Relaxed point defects in Lu2ZrO5 (Cmcm)

Each is one defect in a periodic cell, named by the atoms that it adds and removes. Nearby atoms may have rearranged, and its site needn't be the most stable one. Unless it was free, the lattice is the bulk crystal's, which may come from another functional.

One Lu vacancy (Lu19O50Zr10, net moment 1 μB), relaxed in r2SCAN:
79
Lattice="0 0 -10.7724 0 10.9372 0 10.1484 -16.4057 0" pbc="T T T"
O 0 0.541 -10.752
Lu 8.114 -9.35 -10.097
Lu 6.108 -3.894 -10.091
Lu 4.041 1.574 -10.091
Lu 2.035 7.056 -10.097
O 6.107 -8.662 -9.905
O 4.041 -3.193 -9.905
O 8.035 -3.078 -9.87
O 2.114 2.39 -9.87
O 0 8.035 -9.884
O 8.266 -11.364 -9.495
O 6.102 -5.968 -9.514
O 4.047 -0.5 -9.514
O 1.883 5.042 -9.495
Zr 8.182 -12.901 -8.151
Zr 1.967 3.505 -8.151
O 8.135 -8.157 -8.059
Zr 6.055 -7.41 -8.09
O 2.014 -2.688 -8.059
O 6.047 -2.658 -8.072
Zr 4.094 -1.941 -8.09
O 4.102 2.81 -8.072
Zr 0 8.809 -7.895
O 0 3.025 -7.849
O 0 10.423 -6.771
O 7.95 -11.438 -6.677
O 6.121 -5.974 -6.675
O 4.028 -0.505 -6.675
O 2.199 4.968 -6.677
O 6.089 -8.663 -6.278
O 4.06 -3.194 -6.278
O 8.107 -3.222 -6.288
O 2.042 2.246 -6.288
O 0 7.659 -6.273
Lu 8.048 -9.433 -6.079
Lu 6.086 -3.919 -6.106
Lu 4.063 1.549 -6.106
Lu 0 1.576 -6.134
Lu 2.101 6.973 -6.079
Lu 8.053 -12.447 -4.767
Lu 2.096 3.959 -4.767
Lu 6.105 -6.961 -4.713
Lu 4.043 -1.492 -4.713
Lu 0 9.463 -4.664
O 0 3.305 -4.565
O 8.141 -7.69 -4.516
O 2.008 -2.222 -4.516
O 6.056 -2.22 -4.519
O 4.093 3.248 -4.519
O 8.093 -10.406 -4.124
O 6.071 -4.917 -4.131
O 0 0.563 -4.085
O 4.078 0.551 -4.131
O 2.056 6 -4.124
O 8.092 -2.778 -2.769
Zr 0 2.222 -2.826
O 2.057 2.69 -2.769
Zr 8.071 -8.98 -2.712
O 6.099 -8.245 -2.717
Zr 6.092 -3.47 -2.711
O 4.05 -2.776 -2.717
Zr 4.057 1.998 -2.711
Zr 2.078 7.426 -2.712
O 0 8.169 -2.72
O 8.088 -10.363 -1.263
O 6.113 -4.909 -1.29
O 0 0.524 -1.318
O 4.036 0.56 -1.29
O 2.06 6.042 -1.263
O 0 3.458 -1.217
O 8.116 -7.663 -0.934
O 2.033 -2.195 -0.934
O 6.088 -2.2 -0.937
O 4.061 3.269 -0.937
Lu 0 9.331 -0.859
Lu 6.071 -6.953 -0.709
Lu 4.078 -1.484 -0.709
Lu 8.165 -12.468 -0.645
Lu 1.983 3.938 -0.645
